Relaxed structures from a DFT study of interstitial O in amorphous InGaZnO4 (cooled at 270 K/ps)

They can include metastable forms and reference structures, such as a clean host or a free molecule. Learned potentials proposed many of the starting structures, and made any amorphous part.

A periodic cell (Ga24In24O97Zn24), relaxed in r2SCAN:
169
Lattice="13.0094 0 0 0 13.0094 0 0 0 13.0094" pbc="T T T"
Ga 3.771 0.77 0.048
O 6.823 10.226 0.045
In 0.654 12.02 0.009
O 7.299 2.579 0.129
O 8.867 7.931 0.23
Ga 8.207 11.422 0.354
O 3.282 2.523 0.497
O 11.86 3.595 0.616
O 3.287 6.03 0.575
Zn 3.811 8.131 0.565
O 12.774 10.028 0.732
In 5.358 5.634 0.808
O 11.679 12.576 0.987
O 8.296 0.037 1.238
O 7.423 5.396 1.176
Zn 10.647 7.381 1.197
O 5.554 7.611 1.467
In 7.329 8.801 1.493
O 4.273 12.833 1.528
In 10.894 10.679 1.704
O 0.859 6.985 1.939
O 1.385 12.311 1.872
Ga 10.854 4.185 1.959
O 10.06 5.816 2.116
Zn 0.379 8.872 2.143
O 3.585 9.229 2.121
O 8.68 10.454 2.068
In 7.282 3.412 2.164
O 5.042 4.084 2.246
In 2.934 11.142 2.38
O 1.09 2.004 2.533
In 3.04 2.971 2.465
O 9.449 3.009 2.459
Zn 2.599 6.143 2.451
O 11.233 8.683 2.516
In 12.752 0.303 2.722
Zn 7.807 0.204 3.097
O 6.646 1.752 3.162
Zn 8.539 6.08 3.187
Ga 4.831 8.366 3.289
In 5.058 0.467 3.373
O 12.073 4.44 3.446
O 1.972 4.506 3.433
O 6.564 8.972 3.433
O 1.276 9.951 3.503
Zn 0.176 6.207 3.601
O 4.126 6.64 3.647
O 11.417 11.615 3.556
Ga 0.344 3.151 3.727
Zn 7.581 10.54 3.833
Zn 5.408 5.098 3.918
O 11.815 1.759 4.016
Ga 10.009 2.142 4.002
O 7.35 4.8 3.95
O 3.627 12.009 4.117
O 6.422 12.064 4.103
O 3.59 1.852 4.183
O 9.25 0.514 4.297
O 8.975 7.715 4.258
Ga 10.78 8.236 4.274
Zn 2.355 0.384 4.719
O 0.579 12.842 4.73
O 11.745 6.717 4.768
Ga 2.217 9.023 4.823
O 1.513 7.313 4.904
O 4.088 9.159 4.913
Ga 10.173 12.06 4.872
In 12.906 10.907 5.061
Zn 10.855 5.048 5.166
O 8.956 10.732 5.195
O 1.025 2.657 5.417
O 9.785 3.325 5.368
Zn 3.125 6.231 5.41
O 11.743 9.283 5.4
O 4.581 4.571 5.561
Zn 8.057 4.167 5.728
In 4.757 11.187 5.707
In 3.077 3.213 5.759
Zn 12.478 1.008 5.854
Ga 8.265 7.312 5.941
O 1.478 10.073 6.16
O 9.19 5.776 6.304
O 6.499 6.982 6.312
Zn 12.83 7.749 6.288
O 11.306 12.396 6.286
O 4.338 0.071 6.585
O 2.061 4.961 6.617
O 6.379 10.207 6.599
O 2.842 12.861 6.598
Ga 8.2 10.35 6.817
O 11.656 4.573 6.922
O 6.86 3.525 7.066
O 4.018 6.823 7.136
In 5.166 8.532 7.137
In 0.468 3.734 7.196
Zn 10.443 2.94 7.297
In 5.663 5.232 7.305
O 8.562 8.592 7.267
O 12.303 1.998 7.527
O 3.779 10.127 7.487
O 11.406 7.63 7.596
O 2.686 2.377 7.772
O 9.41 1.437 7.876
O 1.171 7.882 7.886
Ga 1.778 9.64 7.947
Zn 10.225 12.73 7.888
In 10.527 5.88 8.107
O 8.812 11.414 8.163
Ga 2.525 0.586 8.252
In 2.383 6.299 8.33
O 13.006 10.361 8.481
In 7.732 2.365 8.559
O 9.39 4.101 8.739
O 4.296 4.681 8.941
Zn 11.875 8.825 8.908
O 1.283 4.505 9.094
O 6.902 5.859 9.131
In 7.754 7.928 9.076
Ga 2.938 3.512 9.199
Zn 4.036 10.907 9.244
O 0.966 0.298 9.261
O 6.774 0.622 9.302
O 5.692 8.326 9.327
Zn 12.115 1.522 9.375
O 3.694 12.891 9.423
Ga 12.908 11.769 9.587
O 11.268 12.756 9.649
O 9.354 6.795 9.678
O 2.434 9.874 9.717
O 11.86 5.818 9.938
In 7.733 11.767 9.86
Ga 8.371 4.934 10.022
Ga 5.265 0.221 10.246
O 3.169 6.802 10.241
In 5.187 6.208 10.341
O 5.654 11.334 10.34
O 7.25 3.373 10.379
O 7.996 9.608 10.437
Ga 0.054 4.607 10.524
O 12.183 2.998 10.598
O 11.113 8.652 10.733
O 2.662 2.714 10.785
Ga 2.621 8.47 10.885
Zn 1.563 1.14 11.076
Ga 10.736 6.693 11.089
In 6.008 9.364 11.31
O 12.698 11.197 11.328
Zn 9.479 9.249 11.644
O 9.226 5.368 11.686
O 8.243 12.597 11.715
O 5.144 1.286 11.752
Ga 6.117 2.932 11.754
O 5.034 4.473 11.942
O 6.502 6.994 11.853
O 4.085 8.949 11.912
In 10.938 12.54 11.863
O 12.861 0.896 12.025
O 1.029 4.978 12.021
O 1.231 8.2 12.009
Zn 12.582 9.197 11.965
O 10.135 1.473 12.159
O 2.483 12.838 12.172
Ga 11.758 2.393 12.33
In 2.898 4.207 12.314
Ga 8.058 6.318 12.704
O 11.662 6.936 12.684
O 9.939 10.813 12.706
Ga 8.443 1.179 12.803
Zn 0.591 6.606 12.984

A periodic cell (Ga24In24O97Zn24), relaxed in HSE06:
169
Lattice="13.0094 0 0 0 13.0094 0 0 0 13.0094" pbc="T T T"
O 6.824 10.231 0.026
In 0.657 12.027 0.025
Ga 3.77 0.784 0.062
O 7.303 2.568 0.118
O 8.843 7.928 0.234
Ga 8.203 11.432 0.346
O 3.265 2.532 0.512
O 11.828 3.582 0.615
O 3.293 6.02 0.57
Zn 3.846 8.145 0.551
O 12.758 10.032 0.73
In 5.34 5.612 0.829
O 11.697 12.573 1.002
O 7.393 5.362 1.133
O 8.306 0.041 1.228
Zn 10.624 7.372 1.196
O 5.565 7.595 1.444
In 7.315 8.818 1.468
O 4.261 12.854 1.547
In 10.889 10.684 1.7
O 0.858 6.987 1.936
O 1.38 12.274 1.887
Ga 10.847 4.182 1.967
O 8.68 10.455 2.046
O 10.043 5.807 2.123
Zn 0.367 8.872 2.136
O 3.616 9.253 2.102
In 7.29 3.41 2.154
O 5.03 4.073 2.255
Zn 2.6 6.14 2.442
In 2.953 11.147 2.389
In 3.035 2.959 2.479
O 9.447 3.014 2.48
O 11.215 8.688 2.511
O 1.097 1.983 2.553
In 12.762 0.291 2.735
Zn 7.81 0.219 3.087
O 6.636 1.758 3.136
Zn 8.555 6.084 3.231
Ga 4.831 8.365 3.277
In 5.064 0.469 3.383
O 12.073 4.425 3.448
O 1.964 4.498 3.411
O 6.565 8.963 3.4
O 1.285 9.933 3.502
Zn 0.184 6.192 3.597
O 4.137 6.638 3.634
O 11.416 11.606 3.558
Ga 0.345 3.138 3.73
Zn 7.575 10.531 3.827
O 7.353 4.792 3.941
Zn 5.404 5.076 3.924
O 11.822 1.749 4.016
Ga 10.018 2.139 4.01
O 3.638 12.007 4.122
O 6.431 12.07 4.069
O 3.593 1.852 4.196
O 9.263 0.511 4.282
O 8.984 7.716 4.292
Ga 10.786 8.236 4.269
Zn 2.358 0.371 4.735
O 0.577 12.828 4.741
O 11.752 6.721 4.755
Ga 2.218 9.01 4.824
O 1.528 7.302 4.898
O 4.081 9.159 4.89
Ga 10.172 12.056 4.872
In 12.922 10.889 5.029
Zn 10.87 5.049 5.184
O 8.943 10.743 5.199
O 1.035 2.669 5.422
O 9.794 3.316 5.38
Zn 3.138 6.229 5.409
O 11.75 9.286 5.388
O 4.581 4.561 5.574
Zn 8.066 4.165 5.728
In 4.74 11.158 5.708
In 3.081 3.209 5.771
Zn 12.462 0.994 5.861
Ga 8.279 7.312 5.973
O 1.476 10.066 6.156
O 9.203 5.775 6.308
O 6.514 6.973 6.343
Zn 12.822 7.748 6.287
O 11.279 12.408 6.292
O 4.34 0.029 6.593
O 2.074 4.95 6.627
O 6.372 10.189 6.563
O 2.871 12.879 6.614
Ga 8.185 10.357 6.816
O 11.67 4.589 6.936
O 6.867 3.536 7.079
O 4.03 6.823 7.132
In 0.469 3.743 7.189
In 5.183 8.522 7.156
Zn 10.437 2.951 7.312
In 5.663 5.231 7.313
O 8.546 8.605 7.287
O 12.307 2.015 7.525
O 3.787 10.107 7.473
O 11.407 7.628 7.605
O 2.711 2.379 7.78
O 9.408 1.453 7.925
O 1.187 7.869 7.867
Ga 1.77 9.627 7.941
Zn 10.202 12.736 7.897
In 10.536 5.883 8.119
O 8.771 11.431 8.161
Ga 2.531 0.595 8.263
In 2.398 6.3 8.318
O 0.003 10.355 8.502
In 7.717 2.364 8.565
O 9.394 4.121 8.739
O 4.298 4.686 8.944
Zn 11.85 8.835 8.914
O 1.283 4.511 9.085
O 6.897 5.866 9.141
In 7.76 7.931 9.095
Ga 2.934 3.525 9.199
Zn 4.03 10.914 9.225
O 0.972 0.301 9.262
O 6.758 0.632 9.309
O 5.712 8.34 9.313
Zn 12.111 1.519 9.369
O 3.696 12.895 9.428
Ga 12.917 11.773 9.591
O 9.36 6.805 9.67
O 2.442 9.864 9.697
O 11.278 12.748 9.654
In 7.716 11.778 9.862
Ga 8.365 4.939 10.014
O 11.85 5.804 9.953
O 3.188 6.818 10.213
Ga 5.26 0.223 10.258
In 5.189 6.211 10.343
O 5.65 11.337 10.328
O 7.247 3.375 10.374
O 7.992 9.619 10.435
Ga 0.06 4.604 10.522
O 12.198 2.992 10.604
O 11.106 8.653 10.745
O 2.652 2.731 10.783
Ga 2.626 8.471 10.873
Zn 1.561 1.145 11.086
Ga 10.73 6.688 11.094
In 6.008 9.374 11.294
O 12.722 11.213 11.336
Zn 9.474 9.268 11.644
O 9.203 5.392 11.673
O 8.191 12.6 11.712
O 5.132 1.298 11.755
Ga 6.12 2.939 11.754
O 6.504 7.021 11.815
O 5.031 4.474 11.947
O 4.092 8.955 11.891
In 10.974 12.542 11.872
O 12.854 0.896 12.036
O 1.042 4.98 12.01
O 1.231 8.199 11.985
Zn 12.591 9.207 11.961
O 10.136 1.447 12.151
O 2.475 12.856 12.199
Ga 11.745 2.39 12.325
In 2.898 4.202 12.322
Ga 8.027 6.325 12.694
O 11.649 6.931 12.686
O 9.94 10.845 12.694
Ga 8.439 1.167 12.789
Zn 0.583 6.61 12.972

A periodic cell (Ga24In24O97Zn24, charge -1, net moment 1 μB), relaxed in r2SCAN:
169
Lattice="13.0094 0 0 0 13.0094 0 0 0 13.0094" pbc="T T T"
Zn 0.558 6.579 0.007
O 6.831 10.233 0.036
In 0.685 12.004 0.011
Ga 3.788 0.794 0.12
O 7.335 2.572 0.1
O 8.856 7.927 0.207
Ga 8.237 11.414 0.334
O 3.257 2.553 0.484
O 11.847 3.604 0.595
O 3.271 6.029 0.582
Zn 3.823 8.18 0.62
O 12.767 10.009 0.728
In 5.332 5.629 0.831
O 11.706 12.563 0.973
O 8.514 0.044 1.149
O 7.403 5.386 1.138
Zn 10.624 7.399 1.194
O 5.552 7.612 1.439
In 7.313 8.803 1.488
O 4.211 0.02 1.711
In 10.902 10.671 1.692
O 1.375 12.242 1.887
Ga 10.861 4.201 1.951
O 0.867 6.972 1.96
O 8.73 10.396 2.015
In 7.295 3.428 2.149
O 10.048 5.826 2.115
Zn 0.402 8.881 2.148
O 3.648 9.301 2.171
O 5.041 4.073 2.256
In 3.033 11.241 2.43
O 1.076 1.996 2.501
In 3.075 2.852 2.482
O 9.461 3.035 2.455
Zn 2.593 6.072 2.462
O 11.252 8.669 2.522
In 12.765 0.291 2.72
Zn 7.877 0.253 2.927
O 6.708 1.788 3.163
Zn 8.55 6.104 3.21
O 12.096 4.461 3.424
Ga 4.827 8.396 3.369
O 2.035 4.429 3.463
O 6.603 8.862 3.469
O 1.279 9.939 3.522
O 6.557 11.963 3.453
Zn 0.155 6.24 3.62
O 4.114 6.652 3.637
O 11.398 11.603 3.556
In 5.169 0.478 3.671
Ga 0.344 3.145 3.701
Zn 7.605 10.466 3.822
O 7.345 4.833 3.945
Zn 5.399 5.104 3.917
O 11.806 1.768 3.989
Ga 9.998 2.144 3.993
O 3.646 11.967 4.226
O 9.24 0.52 4.265
O 3.561 1.839 4.269
O 8.985 7.737 4.268
Ga 10.785 8.248 4.281
O 0.57 12.848 4.711
O 11.72 6.716 4.787
Ga 2.204 9.009 4.836
Zn 2.372 0.33 4.886
O 1.481 7.299 4.928
Ga 10.143 12.067 4.863
O 4.061 9.102 5.014
In 12.914 10.913 5.059
Zn 10.845 5.043 5.17
O 8.905 10.757 5.218
O 0.96 2.671 5.418
O 9.778 3.333 5.364
Zn 3.127 6.263 5.42
O 11.746 9.291 5.406
O 4.554 4.607 5.561
In 3.002 3.283 5.705
Zn 8.043 4.173 5.714
O 5.702 0.058 5.759
Zn 12.465 1.015 5.835
Ga 8.24 7.334 5.935
In 4.439 11.372 6.092
O 1.458 10.035 6.188
O 9.162 5.793 6.303
O 6.471 6.984 6.29
Zn 12.821 7.758 6.303
O 11.28 12.41 6.276
O 2.014 4.989 6.617
O 6.247 10.284 6.646
O 2.836 12.732 6.666
Ga 8.072 10.408 6.814
O 11.636 4.574 6.93
O 6.84 3.535 7.051
In 5.132 8.55 7.08
In 0.442 3.727 7.211
O 3.996 6.833 7.159
O 8.475 8.639 7.246
Zn 10.421 2.935 7.308
In 5.643 5.24 7.299
O 12.278 1.99 7.529
O 11.37 7.643 7.587
O 2.655 2.37 7.743
O 3.702 10.09 7.655
O 9.384 1.432 7.88
O 1.13 7.875 7.948
Zn 10.206 12.725 7.885
Ga 1.733 9.636 7.996
In 10.502 5.887 8.1
Ga 2.504 0.548 8.193
O 8.768 11.431 8.155
In 2.365 6.293 8.344
In 7.681 2.334 8.524
O 12.97 10.365 8.476
O 9.378 4.106 8.723
O 4.271 4.683 8.931
Zn 11.858 8.816 8.913
O 1.276 4.498 9.096
O 6.886 5.853 9.114
In 7.723 7.931 9.061
Ga 2.929 3.487 9.177
O 0.976 0.297 9.287
O 6.721 0.616 9.306
O 5.663 8.314 9.327
Zn 12.139 1.505 9.379
Zn 3.926 10.898 9.435
O 3.706 12.912 9.401
Ga 12.915 11.77 9.589
O 11.272 12.745 9.642
O 9.335 6.81 9.668
O 2.318 9.876 9.817
In 7.687 11.76 9.85
O 11.841 5.812 9.932
Ga 8.346 4.92 10.001
Ga 5.24 0.221 10.297
In 5.173 6.219 10.328
O 3.147 6.789 10.264
O 7.228 3.358 10.351
O 7.978 9.608 10.421
O 5.613 11.331 10.399
Ga 0.045 4.611 10.521
O 12.202 2.991 10.588
O 11.112 8.638 10.737
O 2.682 2.719 10.781
Ga 2.591 8.44 10.935
Zn 1.624 1.117 11.081
Ga 10.714 6.678 11.087
In 6.005 9.331 11.321
O 12.721 11.193 11.33
Zn 9.463 9.243 11.621
O 9.196 5.359 11.663
O 8.214 12.596 11.679
O 5.148 1.292 11.796
Ga 6.121 2.939 11.757
O 6.509 7.032 11.806
O 5.044 4.487 11.942
O 4.065 8.953 11.934
In 10.967 12.532 11.861
O 12.91 0.895 12.032
O 1.015 4.976 12.021
Zn 12.574 9.192 11.965
O 10.174 1.473 12.076
O 1.204 8.171 12.056
O 2.543 12.825 12.204
Ga 11.793 2.385 12.32
In 2.895 4.227 12.306
Ga 8.48 1.187 12.722
Ga 8.035 6.324 12.68
O 11.632 6.899 12.688
O 9.958 10.81 12.657

A periodic cell (Ga24In24O97Zn24, charge -1, net moment 1 μB), relaxed in HSE06:
169
Lattice="13.0094 0 0 0 13.0094 0 0 0 13.0094" pbc="T T T"
O 6.838 10.232 0.019
In 0.692 12.008 0.035
Ga 3.786 0.816 0.129
O 7.334 2.555 0.093
O 8.835 7.922 0.213
Ga 8.232 11.429 0.326
O 3.247 2.566 0.505
O 11.819 3.585 0.597
O 3.282 6.013 0.576
Zn 3.879 8.207 0.613
O 12.747 10.011 0.726
In 5.32 5.606 0.849
O 11.733 12.561 0.992
O 8.554 0.052 1.13
O 7.378 5.345 1.086
Zn 10.602 7.386 1.192
O 5.579 7.593 1.413
In 7.308 8.824 1.474
O 4.197 0.049 1.724
In 10.896 10.679 1.687
O 1.377 12.189 1.911
Ga 10.861 4.193 1.964
O 0.865 6.968 1.954
O 8.739 10.4 1.985
In 7.305 3.426 2.144
O 10.041 5.814 2.128
Zn 0.389 8.877 2.138
O 3.695 9.335 2.161
O 5.041 4.062 2.265
Zn 2.597 6.07 2.45
In 3.083 11.266 2.425
O 1.096 1.965 2.532
In 3.083 2.844 2.502
O 9.465 3.038 2.479
O 11.234 8.672 2.514
In 12.782 0.277 2.736
Zn 7.89 0.275 2.896
O 6.711 1.804 3.172
Zn 8.57 6.106 3.252
O 2.03 4.421 3.436
O 12.106 4.441 3.43
Ga 4.832 8.401 3.373
O 6.603 8.871 3.441
O 6.553 11.985 3.351
O 1.283 9.903 3.525
Zn 0.165 6.222 3.617
O 4.13 6.654 3.621
O 11.396 11.592 3.559
In 5.198 0.472 3.683
Ga 0.361 3.133 3.709
Zn 7.571 10.501 3.805
O 7.352 4.828 3.937
Zn 5.402 5.086 3.922
O 11.819 1.756 3.994
Ga 10.012 2.14 4.006
O 3.67 11.972 4.234
O 9.25 0.518 4.25
O 3.58 1.834 4.282
O 8.993 7.738 4.295
Ga 10.79 8.246 4.271
O 0.567 12.825 4.725
O 11.729 6.719 4.775
Ga 2.201 8.981 4.84
Zn 2.372 0.326 4.888
O 1.499 7.271 4.92
Ga 10.139 12.061 4.862
O 4.054 9.094 5.009
In 12.934 10.881 5.014
Zn 10.86 5.045 5.189
O 8.869 10.784 5.215
O 0.989 2.671 5.425
O 9.791 3.325 5.378
Zn 3.141 6.242 5.414
O 11.741 9.296 5.396
O 4.558 4.594 5.569
In 3.03 3.254 5.74
Zn 8.055 4.173 5.715
Zn 12.447 0.994 5.844
O 5.598 0.129 5.867
Ga 8.25 7.338 5.959
In 4.396 11.35 6.1
O 1.453 10.016 6.185
O 9.173 5.797 6.305
O 6.482 6.982 6.306
Zn 12.806 7.758 6.306
O 11.242 12.428 6.285
O 2.04 4.96 6.63
O 6.224 10.297 6.605
O 2.83 12.729 6.674
Ga 8.048 10.418 6.81
O 11.654 4.596 6.942
O 6.849 3.55 7.065
In 5.142 8.547 7.083
In 0.444 3.733 7.195
O 4.009 6.831 7.152
Zn 10.411 2.949 7.328
In 5.644 5.245 7.303
O 8.443 8.656 7.259
O 12.276 2.01 7.525
O 11.361 7.649 7.595
O 3.699 10.072 7.649
O 2.698 2.359 7.758
O 9.369 1.452 7.926
O 1.145 7.852 7.921
Zn 10.176 12.734 7.898
Ga 1.721 9.614 7.993
In 10.512 5.894 8.111
Ga 2.516 0.545 8.203
O 8.719 11.45 8.153
In 2.382 6.289 8.33
In 7.649 2.323 8.526
O 12.975 10.356 8.498
O 9.391 4.135 8.721
O 4.274 4.687 8.931
Zn 11.819 8.834 8.919
O 1.276 4.497 9.084
O 6.881 5.856 9.119
In 7.724 7.933 9.077
Ga 2.928 3.496 9.181
O 0.981 0.299 9.286
O 6.697 0.618 9.309
O 5.677 8.327 9.304
Zn 12.14 1.502 9.37
Zn 3.918 10.888 9.431
O 3.697 12.9 9.418
Ga 12.923 11.773 9.592
O 11.283 12.737 9.647
O 9.34 6.828 9.659
O 2.321 9.852 9.803
O 11.836 5.805 9.944
In 7.667 11.766 9.856
Ga 8.341 4.92 9.989
O 3.163 6.798 10.237
Ga 5.23 0.215 10.309
O 7.229 3.355 10.345
In 5.174 6.221 10.323
O 7.974 9.618 10.416
O 5.606 11.326 10.394
Ga 0.052 4.609 10.514
O 12.215 2.988 10.59
O 2.67 2.733 10.783
O 11.103 8.643 10.75
Ga 2.594 8.43 10.931
Zn 1.618 1.119 11.089
Ga 10.706 6.677 11.088
In 6.01 9.333 11.309
O 12.752 11.211 11.34
O 9.173 5.384 11.644
Zn 9.458 9.265 11.623
O 8.136 12.604 11.683
O 5.132 1.303 11.794
Ga 6.125 2.944 11.757
O 6.514 7.058 11.759
O 5.043 4.486 11.942
O 4.073 8.954 11.913
In 11.013 12.539 11.874
O 12.9 0.896 12.042
O 1.026 4.976 12.007
O 1.202 8.167 12.038
Zn 12.583 9.203 11.96
O 10.174 1.45 12.054
O 2.531 12.844 12.236
Ga 11.779 2.385 12.311
In 2.895 4.221 12.315
O 9.958 10.85 12.636
Ga 8.478 1.177 12.7
Ga 8.006 6.333 12.666
O 11.617 6.892 12.688
Zn 0.547 6.579 13.004

A periodic cell (Ga24In24O97Zn24, charge -1, net moment 1 μB), relaxed in HSE06:
169
Lattice="13.0094 0 0 0 13.0094 0 0 0 13.0094" pbc="T T T"
O 6.779 10.261 0.026
O 7.446 2.634 0.111
In 1.045 12.115 0.071
O 8.863 8.042 0.194
Ga 8.151 11.487 0.339
O 11.606 3.773 0.422
O 3.33 2.438 0.524
O 3.253 5.777 0.565
Zn 3.881 8.974 0.656
O 2.001 10.378 0.725
In 5.33 5.812 0.773
O 12.386 9.537 0.792
O 11.998 12.227 1.04
O 8.517 0.075 1.233
O 7.448 5.649 1.189
Zn 10.647 7.411 1.171
O 5.433 7.794 1.385
In 7.277 8.835 1.48
O 4.359 12.867 1.486
Zn 1.023 9 1.817
In 10.717 10.645 1.802
Ga 10.799 4.239 1.93
O 0.985 6.996 1.912
O 8.56 10.496 2.045
O 1.624 12.956 2.02
In 7.288 3.521 2.136
O 5.309 4.256 2.135
O 10.043 5.872 2.114
In 2.348 2.09 2.233
O 0.317 2.19 2.203
Zn 2.627 5.814 2.393
In 2.913 11.317 2.396
O 9.445 3.049 2.51
O 3.623 9.338 2.465
O 10.92 8.713 2.554
In 12.631 0.256 2.785
Zn 7.856 0.314 3.018
O 6.657 1.839 3.112
Zn 8.494 6.183 3.137
In 5.099 0.523 3.337
O 2.005 4.123 3.28
O 11.98 4.536 3.446
Ga 4.825 8.307 3.398
Zn 0.082 6.468 3.51
O 6.574 8.865 3.471
O 1.22 10.078 3.507
O 11.286 11.671 3.588
Ga 0.112 3.163 3.74
O 4.08 6.582 3.661
Zn 7.429 10.541 3.845
Zn 5.446 5.056 3.885
O 6.532 12.178 3.854
O 3.413 1.714 4.015
O 7.422 4.857 3.997
Ga 9.938 2.187 4.067
O 11.713 1.729 4.151
O 3.737 11.996 4.181
O 8.928 7.719 4.343
Ga 10.697 8.285 4.322
O 9.168 0.581 4.41
O 0.552 12.836 4.745
O 11.718 6.792 4.764
Ga 2.158 9.08 4.772
O 1.45 7.386 4.877
Ga 10.054 12.091 4.929
Zn 2.384 0.264 4.95
O 4.018 9.045 5.087
In 12.857 10.916 5.091
In 2.911 3.48 5.155
Zn 10.893 5.093 5.205
O 8.829 10.769 5.215
O 0.962 2.631 5.312
Zn 3.115 6.405 5.431
O 11.692 9.327 5.427
O 9.787 3.339 5.464
O 4.65 4.448 5.513
Zn 8.076 4.241 5.751
Zn 12.424 0.964 5.908
Ga 8.242 7.295 5.996
In 4.273 11.104 5.984
O 1.501 10.135 6.178
Zn 12.823 7.76 6.282
O 11.243 12.354 6.314
O 9.246 5.811 6.371
O 6.485 6.919 6.361
O 2.042 4.981 6.488
O 6.168 10.33 6.591
O 3.094 12.749 6.646
Ga 8.001 10.421 6.805
O 11.797 4.576 6.915
O 6.957 3.498 7.121
O 4.029 6.778 7.145
In 0.595 3.603 7.198
In 5.181 8.494 7.18
Zn 10.531 2.977 7.271
In 5.626 5.131 7.275
O 8.396 8.668 7.257
O 12.33 1.962 7.562
O 11.402 7.648 7.591
O 3.704 10.005 7.698
O 2.522 2.342 7.767
O 1.199 7.858 7.85
Ga 1.744 9.614 8
Zn 10.273 12.593 7.978
In 10.634 5.858 8.109
O 8.716 11.456 8.134
Ga 2.582 0.533 8.174
O 9.721 1.448 8.285
In 2.384 6.263 8.305
O 12.988 10.349 8.53
In 7.88 2.374 8.599
O 9.472 4.108 8.739
O 4.316 4.633 8.914
Zn 11.802 8.861 8.899
Ga 2.96 3.452 9.149
O 1.324 4.515 9.065
O 6.924 5.853 9.136
In 7.793 7.92 9.096
O 6.878 0.633 9.23
O 1.125 0.156 9.286
O 5.757 8.343 9.3
O 3.865 12.943 9.314
Zn 11.566 1.581 9.351
Zn 3.928 10.941 9.449
O 9.409 6.797 9.618
Ga 0.015 11.745 9.674
O 2.326 9.885 9.821
O 11.339 12.636 9.761
In 7.765 11.771 9.906
Ga 8.418 4.976 9.984
O 11.878 5.766 9.956
Ga 5.383 0.261 10.204
O 3.237 6.834 10.168
In 5.212 6.169 10.324
O 5.688 11.356 10.349
O 7.382 3.383 10.379
O 8.05 9.632 10.43
Ga 0.083 4.54 10.503
O 12.224 2.911 10.586
O 11.105 8.653 10.731
O 2.722 2.73 10.776
Ga 2.638 8.431 10.915
Zn 1.574 1.165 10.979
Ga 10.759 6.669 11.094
In 6.066 9.349 11.27
O 12.889 11.176 11.463
O 5.295 1.355 11.697
O 9.212 5.456 11.658
Zn 9.513 9.304 11.685
Ga 6.248 3.012 11.762
O 6.523 7.085 11.782
O 4.13 8.99 11.849
Zn 12.666 9.165 11.845
O 8.043 12.664 11.758
O 5.128 4.509 11.904
O 1.201 8.064 11.931
O 1.037 4.85 12.014
In 11.206 12.467 12.009
O 2.672 12.938 12.048
O 13 0.917 12.185
O 10.276 1.337 12.188
Ga 11.838 2.395 12.356
In 2.958 4.125 12.354
Ga 8.067 6.433 12.669
O 11.67 6.904 12.682
O 9.913 10.912 12.721
Ga 8.54 1.194 12.783
Ga 3.982 0.785 12.961
Zn 0.603 6.495 12.966
